Relaxed structures from a DFT study of the aqueous cleavage of the Nb-O bond of NbO(OH)2-ONbO(OH)2 (a cluster model of Nb2O5) by HF; 3 further explicit waters

They can include metastable forms and fragments. Learned potentials proposed many of the starting structures.

The reactants' complex (1 F, 11 H, 2 Nb and 10 O atoms, singlet), relaxed in B3LYP-D4 in a continuum of water:
24
pbc="F F F"
O 1.266 -2.425 -2.734
Nb 0.305 -1.454 -1.669
O -0.994 -2.541 -0.748
O -0.633 -0.072 -2.658
O 1.451 -0.634 -0.417
Nb 1.614 0.685 1.055
O 3.212 0.68 1.725
O 0.391 1.617 2.206
O 1.593 2.174 -0.26
F -1.969 1.417 0.896
O -1.671 -1.177 1.609
O 0.866 -1.065 2.229
O -0.911 2.093 -1.107
H -1.109 -3.5 -0.852
H -0.57 0.058 -3.619
H -0.547 1.62 1.893
H 2.285 2.242 -0.937
H -1.44 1.759 -0.157
H -1.843 -0.252 1.315
H -1.587 -1.698 0.782
H 1.263 -1.917 1.982
H -0.133 -1.165 2.068
H 0.056 2.233 -0.858
H -0.896 1.323 -1.743

The products' complex (1 F, 11 H, 2 Nb and 10 O atoms, singlet), relaxed in B3LYP-D4 in a continuum of water:
24
pbc="F F F"
O 0.093 -2.23 0.448
Nb 1.306 -1.038 1.453
O 1.689 0.866 1.045
O 2.549 -1.868 2.327
O -0.002 -0.616 2.791
Nb -2.264 0.939 -0.073
O -4.03 0.294 -0.535
O -1.22 -0.372 -1.02
O -2.231 0.585 1.625
F -2.782 2.783 -0.461
O 1.158 -0.014 -2.372
O -0.336 2.058 -0.111
O 2.53 -1.202 -0.45
H 2.558 1.135 0.71
H -0.833 -0.175 2.491
H -0.83 -1.145 -0.527
H 0.26 -0.031 -1.962
H -4.375 0.347 -1.441
H 1.393 0.926 -2.426
H 0.44 -2.984 -0.056
H 0.473 1.628 0.313
H -0.365 2.979 0.193
H 2.07 -0.762 -1.23
H 2.752 -2.103 -0.732

An intermediate (1 F, 11 H, 2 Nb and 10 O atoms, singlet), relaxed in B3LYP-D4 in a continuum of water:
24
pbc="F F F"
O -1.805 -2.447 -2.197
Nb -1.518 -1.071 -1.182
O -2.387 0.494 -1.917
O -2.19 -1.409 0.606
O 0.328 -0.772 -1.119
Nb 1.994 0.209 -0.677
O 2.034 1.384 -1.953
O -0.441 -0.286 2.367
O 0.653 1.432 0.598
F 3.325 0.968 0.55
O 1.816 -1.286 1.232
O 3.212 -1.127 -1.381
O -1.18 2.716 -0.817
H -2.9 0.507 -2.742
H -2.655 -2.224 0.855
H -1.185 -0.714 1.877
H -0.06 1.926 0.092
H 0.198 0.93 1.322
H -1.699 2.004 -1.258
H 2.584 -1.277 1.824
H 3.389 -1.942 -0.885
H -0.732 -0.162 3.282
H 1.04 -1.053 1.797
H -1.82 3.201 -0.274

An intermediate (1 F, 11 H, 2 Nb and 10 O atoms, singlet), relaxed in B3LYP-D4 in a continuum of water:
24
pbc="F F F"
O -1.17 -0.988 -3.337
Nb -0.951 -1.587 -1.51
O 0.89 -1.902 -0.913
O -1.519 -3.22 -1.623
O -0.142 0.624 -1.39
Nb 0.678 1.94 -0.075
O -0.857 0.862 1.387
O 1.863 0.12 0.486
O 1.858 2.624 -1.141
F 1.408 2.452 1.663
O 0.962 -0.547 2.982
O -0.724 3.273 -0.122
O -2.198 -0.853 -0.196
H 1.19 -2.807 -0.735
H 0.056 0.881 -2.305
H 1.593 -0.678 -0.052
H 0.866 -1.488 3.198
H -0.386 0.325 2.06
H 1.319 -0.135 3.785
H -1.509 -1.607 -4.004
H 1.714 -0.147 1.426
H -0.638 4.064 -0.677
H -1.436 0.228 0.892
H -2.866 -1.434 0.202
